Relaxed surfaces of WMoB (Fmmm)

Miller indices refer to the conventional cell with roughly a = 4.7 Å, b = 7.8 Å, c = 7.8 Å. A slab's termination, or an adsorbate's site, needn't be the most stable one. Unless it was free, the lattice is the bulk crystal's, which may come from another functional.

A (100) slab (10 B, 10 Mo and 10 W atoms), relaxed in PBEsol with the first 12 atoms held:
30
Lattice="5.5228 0 0 -0.0534 5.5226 0 0 0 25.4023" pbc="T T F"
Mo 0.933 0.942 10.924
W 3.678 1.827 10.924
W 1.791 3.696 10.924
Mo 4.536 4.581 10.924
B 2.761 0 12.109
B -0.027 2.761 12.109
W 4.58 0.934 13.293
Mo 1.802 1.819 13.293
Mo 3.668 3.703 13.293
W 0.89 4.588 13.293
B 2.761 0 14.478
B -0.027 2.761 14.478
B 2.761 0 7.86
B -0.027 2.761 7.86
W 4.574 0.939 8.584
Mo 1.797 1.814 8.576
Mo 3.673 3.708 8.576
W 0.895 4.583 8.584
B 2.761 0 9.768
B -0.027 2.761 9.768
Mo 0.939 0.949 15.677
W 3.685 1.82 15.678
W 1.784 3.703 15.678
Mo 4.53 4.574 15.677
B 2.761 0 16.915
B -0.027 2.761 16.915
W 4.57 0.944 17.955
Mo 1.789 1.806 17.966
Mo 3.681 3.716 17.966
W 0.899 4.579 17.955

A (100) slab (20 B, 20 Mo and 20 W atoms), relaxed in PBEsol with the first 16 atoms held:
60
Lattice="5.5228 0 0 0.1069 11.0452 0 0 0 26.587" pbc="T T F"
B 2.761 0 12.109
B 0.027 2.761 12.109
B 2.815 5.523 12.109
B 0.08 8.284 12.109
W 0.943 0.934 13.293
Mo 3.721 1.819 13.293
Mo 1.855 3.703 13.293
W 4.633 4.588 13.293
W 0.997 6.457 13.293
Mo 3.774 7.342 13.293
Mo 1.909 9.226 13.293
W 4.686 10.111 13.293
B 2.761 0 14.478
B 0.027 2.761 14.478
B 2.815 5.523 14.478
B 0.08 8.284 14.478
B 2.764 0.046 7.846
B 0.092 8.238 7.846
Mo 1.92 9.234 8.538
W 4.692 10.1 8.547
W 0.936 0.982 8.605
Mo 3.763 1.842 8.582
Mo 1.813 3.735 8.641
W 1.046 6.428 8.594
Mo 3.782 7.292 8.59
W 4.583 4.572 8.655
B 2.765 0.03 9.716
B 0.031 2.79 9.745
B 0.085 8.256 9.713
B 2.819 5.503 9.762
Mo 4.579 0.949 10.914
W 1.839 1.824 10.917
W 3.739 3.696 10.938
Mo 0.991 4.579 10.933
Mo 4.641 6.472 10.908
W 1.889 7.344 10.915
W 3.795 9.228 10.889
Mo 1.051 10.093 10.881
W 1.89 7.349 15.649
Mo 4.579 0.953 15.706
W 1.835 1.817 15.698
W 3.741 3.702 15.672
Mo 0.988 4.574 15.679
Mo 4.638 6.466 15.654
W 3.791 9.221 15.67
Mo 1.05 10.096 15.673
B 2.811 5.542 16.825
B 5.598 8.255 16.842
B 5.545 2.789 16.874
B 2.865 11.015 16.871
W 1.047 6.473 17.932
Mo 3.817 7.31 17.946
W 0.937 0.946 18.04
Mo 3.71 1.811 18.049
Mo 1.848 3.753 17.997
W 4.584 4.618 17.993
Mo 1.866 9.204 18.005
W 4.694 10.063 17.982
B 5.538 2.808 18.741
B 2.866 10.999 18.741

A (111) slab (8 B, 8 Mo and 8 W atoms), relaxed in PBEsol with the first 10 atoms held:
24
Lattice="4.5516 0 0 -1.2334 4.4149 0 0 0 27.8984" pbc="T T F"
B 0.191 3.378 11.252
W 2.467 3.942 11.543
W 3.7 1.887 12.759
B 1.424 2.451 13.05
Mo 1.514 0.096 13.336
Mo 2.568 3.878 14.563
B 2.658 1.524 14.848
W 0.382 2.088 15.139
W 1.615 0.033 16.356
B 3.891 0.597 16.646
Mo 3.463 3.116 7.549
B 3.544 0.811 7.686
W 1.236 1.31 7.993
W 1.263 3.701 9.109
B -1.021 4.307 9.493
Mo 3.603 1.949 9.768
Mo 1.341 1.319 10.959
Mo 2.741 2.655 16.939
Mo 0.479 2.025 18.13
B -0.682 4.082 18.405
W 2.82 0.274 18.789
W 2.847 2.665 19.905
B 0.539 3.164 20.212
Mo 0.62 0.859 20.349

A (113) slab (10 B, 10 Mo and 10 W atoms), relaxed in PBEsol with the first 10 atoms held:
30
Lattice="4.5516 0 0 0.8514 7.2272 0 0 0 24.6259" pbc="T T F"
Mo 4.653 1.983 10.491
B 2.276 5.327 10.665
B 3.509 3.628 11.764
Mo 1.132 6.971 11.938
W 2.467 1.584 12.329
W 1.233 3.972 12.296
Mo 3.42 5.812 12.688
B 4.743 1.929 12.862
B 1.424 0.23 13.961
Mo 3.599 3.574 14.135
B 2.3 3.149 7.551
Mo 4.436 6.634 7.769
B 3.309 1.72 7.929
W 4.567 3.603 7.906
W 1.106 1.169 8.023
Mo 2.209 5.356 8.26
B 1.102 6.969 9.64
Mo 2.376 3.107 9.816
W 2.512 0.173 10.062
W 4.564 4.934 10.11
W 3.688 0.622 14.516
W 1.188 5.383 14.563
Mo 1.325 2.449 14.809
B 3.45 5.815 14.986
Mo 1.491 0.2 16.366
W 2.594 4.388 16.603
W 3.685 1.953 16.72
B 4.943 3.836 16.697
Mo 4.667 6.15 16.857
B 1.4 2.408 17.074

A (131) slab (10 B, 10 Mo and 10 W atoms), relaxed in PBEsol with the first 10 atoms held:
30
Lattice="4.5839 0 0 -0.9098 7.2201 0 0 0 24.5659" pbc="T T F"
W 3.586 7.024 10.469
B 2.292 3.138 10.645
B 1.067 1.428 11.737
W 3.447 4.762 11.914
Mo 3.359 1.761 12.257
Mo 1.225 6.607 12.309
W 1.137 3.605 12.652
B 3.517 6.939 12.829
B 2.292 5.23 13.921
W 0.998 1.343 14.097
B 2.258 0.995 7.556
W 0.076 4.494 7.782
Mo -0.022 1.447 7.893
Mo 2.555 6.224 8.009
B 0.337 6.792 8.022
W 2.336 3.181 8.258
B 3.429 4.774 9.632
W 2.218 0.944 9.806
Mo 1.164 5.212 10.024
Mo -0.013 2.755 10.098
Mo 3.42 3.156 14.542
Mo 0.013 5.613 14.468
W 3.276 0.203 14.76
B 1.155 3.593 14.934
W 2.248 5.186 16.308
B 4.246 1.575 16.544
Mo 2.029 2.144 16.557
Mo 0.022 6.92 16.673
W -0.076 3.873 16.784
B 3.236 0.152 17.01

A (101) slab (12 B, 12 Mo and 12 W atoms), relaxed in PBEsol with the first 12 atoms held:
36
Lattice="4.5839 0 0 0 7.7726 0 0 0 26.2541" pbc="T T F"
W 3.132 0 11.427
B 1.977 1.943 12.113
Mo 4.269 2.561 12.113
Mo 4.269 5.212 12.113
B 1.977 5.829 12.113
W 0.822 0 12.799
W 1.908 3.886 13.455
Mo 3.044 1.326 14.141
B 0.752 1.943 14.141
B 0.752 5.829 14.141
Mo 3.044 6.447 14.141
W 4.181 3.886 14.827
W 0.876 0 7.565
B 4.327 1.9 8.192
Mo 2.057 2.521 8.164
Mo 2.057 5.252 8.164
B 4.327 5.872 8.192
W 3.184 0 8.748
W 4.356 3.886 9.255
B 3.264 1.944 10.047
B 3.264 5.828 10.047
Mo 0.929 1.319 10.132
Mo 0.929 6.453 10.132
W 2.05 3.886 10.733
W 0.679 0 15.521
Mo 1.8 2.567 16.122
Mo 1.8 5.205 16.122
B 4.049 1.942 16.207
B 4.049 5.831 16.207
W 2.958 0 16.999
W 4.129 3.886 17.506
Mo 0.672 1.366 18.09
B 2.986 1.986 18.062
B 2.986 5.786 18.062
Mo 0.672 6.407 18.09
W 1.853 3.886 18.689

A (110) slab (12 B, 12 Mo and 12 W atoms), relaxed in PBEsol with the first 12 atoms held:
36
Lattice="4.5516 0 0 0 7.8482 0 0 0 26.1881" pbc="T T F"
W 2.467 1.328 11.416
B 0.191 1.962 11.416
B 0.191 5.886 11.416
W 2.467 6.521 11.416
Mo 1.335 3.924 12.106
Mo 0.281 0 12.749
B 1.424 1.962 13.439
W 3.7 2.596 13.439
W 3.7 5.252 13.439
B 1.424 5.886 13.439
Mo 2.568 0 14.129
Mo 1.514 3.924 14.772
W 0.087 1.292 7.534
W 0.087 6.556 7.534
B 2.506 1.967 7.655
B 2.506 5.881 7.655
Mo 3.404 3.924 8.128
Mo 2.395 0 8.587
B 3.455 1.947 9.379
W 1.218 2.612 9.395
W 1.218 5.236 9.395
B 3.455 5.901 9.379
Mo 0.109 0 10.087
Mo 3.601 3.924 10.717
W 0.385 1.333 15.445
W 0.385 6.515 15.445
B 2.66 1.965 15.484
B 2.66 5.883 15.484
Mo 3.815 3.924 16.14
Mo 2.692 0 16.84
B 3.843 1.937 17.472
W 1.572 2.555 17.477
W 1.572 5.293 17.477
B 3.843 5.911 17.472
Mo 0.456 0 18.017
Mo 3.913 3.924 18.545
